Relaxed surfaces of BaLa2ZnSSe4 (I4/mcm)

Miller indices refer to the conventional cell with roughly a = 8.1 Å, c = 14.3 Å. A slab's termination, or an adsorbate's site, needn't be the most stable one. Unless it was free, the lattice is the bulk crystal's, which may come from another functional.

A (112) slab (6 Ba, 12 La, 6 S, 24 Se and 6 Zn atoms), relaxed in r2SCAN+rVV10:
54
Lattice="9.1924 0 0 0 11.5124 0 0 0 29.2638" pbc="T T F"
Se 7.831 2.314 8.193
S 5.616 5.752 8.253
Zn 0.882 2.75 8.434
La 5.131 3.208 8.723
Se 2.633 1.162 8.753
Se 2.138 4.671 8.96
Se 6.223 8.904 9.815
Ba 8.323 5.878 10.076
Se 1.361 8.626 10.051
La 3.828 6.743 10.207
Ba 8.518 11.404 10.327
La 3.662 10.521 10.456
Se 5.418 1.133 11.272
Se 5.326 4.627 11.51
La 2.676 2.918 11.585
Se 8.99 2.91 12.011
Zn 6.547 8.706 12.179
S 1.942 0.026 12.408
Zn 6.641 2.834 12.394
S 2.036 5.768 12.48
Se 4.219 8.632 12.871
La 1.312 8.562 13.09
Se 7.822 6.897 13.278
Se 7.831 10.355 13.437
Se 2.809 2.839 14.491
La 0.181 1.03 14.632
La 0.181 4.794 14.632
Ba 4.777 5.771 14.632
Ba 4.777 11.509 14.632
Se 6.746 2.839 14.773
Se 1.724 10.355 15.827
Se 1.732 6.897 15.986
La 8.242 8.562 16.174
Se 5.336 8.632 16.393
S 7.519 5.768 16.784
S 7.612 0.026 16.856
Zn 2.914 2.834 16.87
Zn 3.008 8.706 17.085
Se 0.564 2.91 17.253
La 6.878 2.918 17.679
Se 4.229 4.627 17.753
Se 4.137 1.133 17.992
La 5.893 10.521 18.808
Ba 1.036 11.404 18.937
La 5.726 6.743 19.057
Ba 1.231 5.878 19.187
Se 8.194 8.626 19.213
Se 3.332 8.904 19.448
Se 7.417 4.671 20.304
Se 6.921 1.162 20.511
La 4.423 3.208 20.541
Zn 8.673 2.75 20.83
S 3.939 5.752 21.011
Se 1.724 2.314 21.071

A (312) slab (10 Ba, 20 La, 10 S, 40 Se and 10 Zn atoms), relaxed in r2SCAN+rVV10:
90
Lattice="9.1924 0 0 3.9667 21.326 0 0 0 27.9136" pbc="T T F"
Se 6.027 0.271 8.148
Se 9.008 9.282 8.138
Ba 3.141 2.123 8.219
Se 12.354 17.634 8.182
Se 2.078 5.309 8.622
La 2.476 8.143 8.945
La 9.078 12.358 8.962
S 7.847 14.75 9.11
Se 6.25 19.899 9.084
Se 9.012 2.025 9.201
S 5.569 3.735 9.283
Zn 7.007 9.07 9.306
Zn 8.546 20.198 9.254
La 5.639 16.951 9.493
La 12.458 20.159 9.584
Se 5.345 7.532 9.779
Se 2.561 11.039 9.825
Ba 8.254 5.216 10.088
Se 6.786 11.203 10.393
Ba 10.52 16.38 10.596
Se 4.298 14.712 10.758
La 6.34 1.533 10.999
La 3.87 5.083 10.997
Se 9.779 19.532 11.188
Zn 0.981 2.135 11.259
Se 3.394 1.793 11.374
Zn 3.039 12.788 11.38
S 1.993 7.74 11.546
S 4.002 18.237 11.712
Se 9.829 13.244 11.801
La 9.448 10.126 11.964
Se 7.265 16.729 12.026
La 6.905 13.624 12.082
Se 8.947 0.417 12.464
Se 1.191 4.202 12.584
Se 6.484 3.951 12.67
Ba 4.812 9.423 12.667
Se 7.878 7.82 12.843
Ba 6.719 20.094 12.802
Se 4.17 12.682 13.529
La 4.614 16.095 13.646
La 11.321 19.653 13.701
Zn 6.626 6.016 13.846
Se 10.906 16.337 13.943
S 5.588 0.67 13.957
Se 4.237 6.33 13.971
S 7.571 11.333 13.957
Zn 8.516 16.651 14.068
La 3.822 3.014 14.213
La 1.336 6.572 14.268
Se 10.972 9.985 14.384
Ba 8.424 2.573 15.111
Se 7.264 14.847 15.071
Ba 10.33 13.243 15.247
Se 8.659 18.716 15.243
Se 4.759 18.465 15.33
Se 2.229 0.924 15.449
La 8.237 9.043 15.832
Se 7.878 5.938 15.888
La 5.694 12.541 15.95
Se 5.314 9.423 16.113
S 1.948 4.43 16.201
S 3.958 14.927 16.367
Zn 2.911 9.879 16.533
Se 11.749 20.874 16.54
Se 5.364 3.135 16.725
Zn 4.969 20.532 16.655
La 11.272 17.584 16.916
La 8.803 21.134 16.914
Se 1.652 7.955 17.155
Ba 4.622 6.287 17.318
Se 8.356 11.464 17.521
Ba 6.889 17.451 17.825
Se 3.389 11.627 18.089
Se 9.797 15.135 18.135
La 2.685 2.508 18.329
La 9.504 5.716 18.42
Zn 8.136 13.597 18.608
S 9.574 18.932 18.631
Zn 6.596 2.469 18.66
Se 6.13 20.642 18.712
Se 8.892 2.768 18.829
S 7.295 7.917 18.804
La 6.064 10.309 18.951
La 3.474 14.524 18.968
Se 3.872 17.357 19.292
Se 2.788 5.033 19.732
Ba 12.002 20.544 19.694
Se 5.148 1.07 19.766
Se 6.134 13.384 19.776

A (102) slab (8 Ba, 16 La, 8 S, 32 Se and 8 Zn atoms), relaxed in r2SCAN+rVV10 with the first 32 atoms held:
72
Lattice="8.1405 0 0 0 21.6918 0 0 0 25.615" pbc="T T F"
Se 6.893 5.549 10.805
Se 1.248 16.395 10.805
Se 2.822 0.368 11.08
Se 5.318 11.214 11.08
Ba 0 2.368 11.463
Zn 4.07 2.368 11.463
S 4.07 7.791 11.463
Ba 0 13.214 11.463
Zn 4.07 13.214 11.463
S 4.07 18.637 11.463
Se 2.822 4.367 11.845
Se 5.318 15.213 11.845
Se 1.248 10.033 12.12
Se 6.893 20.879 12.12
La 1.321 6.799 12.336
La 6.819 17.645 12.336
La 5.391 5.728 13.279
La 2.749 16.574 13.279
Se 5.318 2.494 13.495
Se 2.822 13.34 13.495
Se 6.893 8.159 13.77
Se 1.248 19.005 13.77
S 0 4.736 14.152
Zn 0 10.159 14.152
Ba 4.07 10.159 14.152
S 0 15.582 14.152
Zn 0 21.005 14.152
Ba 4.07 21.005 14.152
Se 1.248 1.313 14.535
Se 6.893 12.158 14.535
Se 2.822 6.978 14.81
Se 5.318 17.824 14.81
Se 1.447 3.768 7.831
Se 6.694 14.614 7.831
Se 4.955 9 7.965
Se 3.185 19.845 7.965
La 2.377 1.051 8.199
La 5.763 11.897 8.199
S 8.13 0.083 8.971
Ba 3.982 5.622 9.041
S 0.011 10.929 8.971
Ba 4.159 16.468 9.041
Zn 0.345 5.315 9.071
Zn 7.795 16.16 9.071
Se 5.096 2.268 9.199
Se 1.197 7.506 9.194
Se 3.045 13.114 9.199
Se 6.944 18.352 9.194
La 2.711 10.014 9.665
La 5.429 20.86 9.665
La 6.745 8.756 10.386
La 1.395 19.602 10.386
La 2.675 3.771 15.229
La 5.466 14.617 15.229
La 6.782 2.513 15.95
La 1.359 13.359 15.95
Se 5.267 5.021 16.421
Se 1.026 10.259 16.416
Se 2.874 15.866 16.421
Se 7.115 21.105 16.416
Zn 4.416 7.212 16.544
Zn 3.725 18.058 16.544
S 4.081 1.598 16.644
Ba 8.052 6.905 16.574
S 4.06 12.444 16.644
Ba 0.088 17.75 16.574
La 1.693 0.63 17.416
La 6.447 11.476 17.416
Se 0.885 3.527 17.65
Se 7.255 14.373 17.65
Se 5.517 8.759 17.785
Se 2.623 19.605 17.785

A (101) slab (8 Ba, 16 La, 8 S, 32 Se and 8 Zn atoms), relaxed in r2SCAN+rVV10:
72
Lattice="9.1924 0 0 -1.9834 14.598 0 0 0 29.9573" pbc="T T F"
S 0.68 0.521 7.966
Se 0.137 5.782 8.046
Se 3.61 13.103 7.953
La 0.781 3.09 9.031
Se 7.061 2.675 9.315
Se 1.442 9.659 9.272
La 4.174 10.678 9.285
La 5.728 14.365 9.447
Se 3.465 4.407 9.6
Ba 0.81 13.37 9.645
Se 6.966 11.64 9.847
Ba 6.682 5.813 9.87
Zn 4.858 2.672 10.143
Zn -0.714 9.929 10.066
La 1.618 6.674 10.29
Se 4.447 8.15 10.945
Se 4.86 0.731 11.407
Se 0.865 1.115 11.373
S 0.073 4.585 11.59
Se -0.894 8.146 11.596
S 3.585 11.782 11.653
La 7.47 2.239 12.619
La 1.853 9.628 12.621
Se 5.866 4.743 12.889
Se 0.251 12.072 12.852
Zn 4.686 6.863 12.974
Zn -1.016 14.101 13.132
Ba 6.341 10.561 13.196
Ba 2.781 3.16 13.254
Se 2.327 6.632 13.484
Se 5.852 13.912 13.612
La -0.558 6.346 13.923
La 2.988 13.673 13.856
S 5.515 1.81 14.935
Se 3.326 10.611 14.925
Se 2.262 0.248 15.032
Se -0.281 3.287 14.985
Se 5.869 7.572 14.972
S 0.073 9.049 15.022
La 6.146 4.513 16.034
La 0.616 11.784 16.102
Se 6.945 11.546 16.345
Se 3.261 4.227 16.474
Ba 2.807 7.699 16.703
Ba 8.439 0.298 16.761
Zn 4.62 11.356 16.825
Zn 0.902 3.996 16.983
Se -0.278 6.116 17.068
Se 3.353 13.385 17.105
La 3.735 1.231 17.336
La 7.31 8.62 17.338
S 0.019 13.675 18.304
Se 6.481 2.713 18.361
S 5.514 6.274 18.368
Se 0.728 10.128 18.55
Se 4.723 9.744 18.584
Se 1.141 2.709 19.012
La 3.97 4.185 19.667
Zn 0.73 8.187 19.814
Zn 6.302 0.93 19.892
Ba 8.098 5.046 20.087
Se 5.83 13.817 20.11
Ba 2.795 12.087 20.313
Se 2.123 6.452 20.358
La 7.069 11.092 20.51
Se 7.719 8.184 20.643
La 1.414 0.181 20.672
Se 4.146 1.2 20.685
La 4.807 7.769 20.926
Se 5.451 5.077 21.911
S 4.908 10.338 21.991
Se -0.005 12.354 22.004
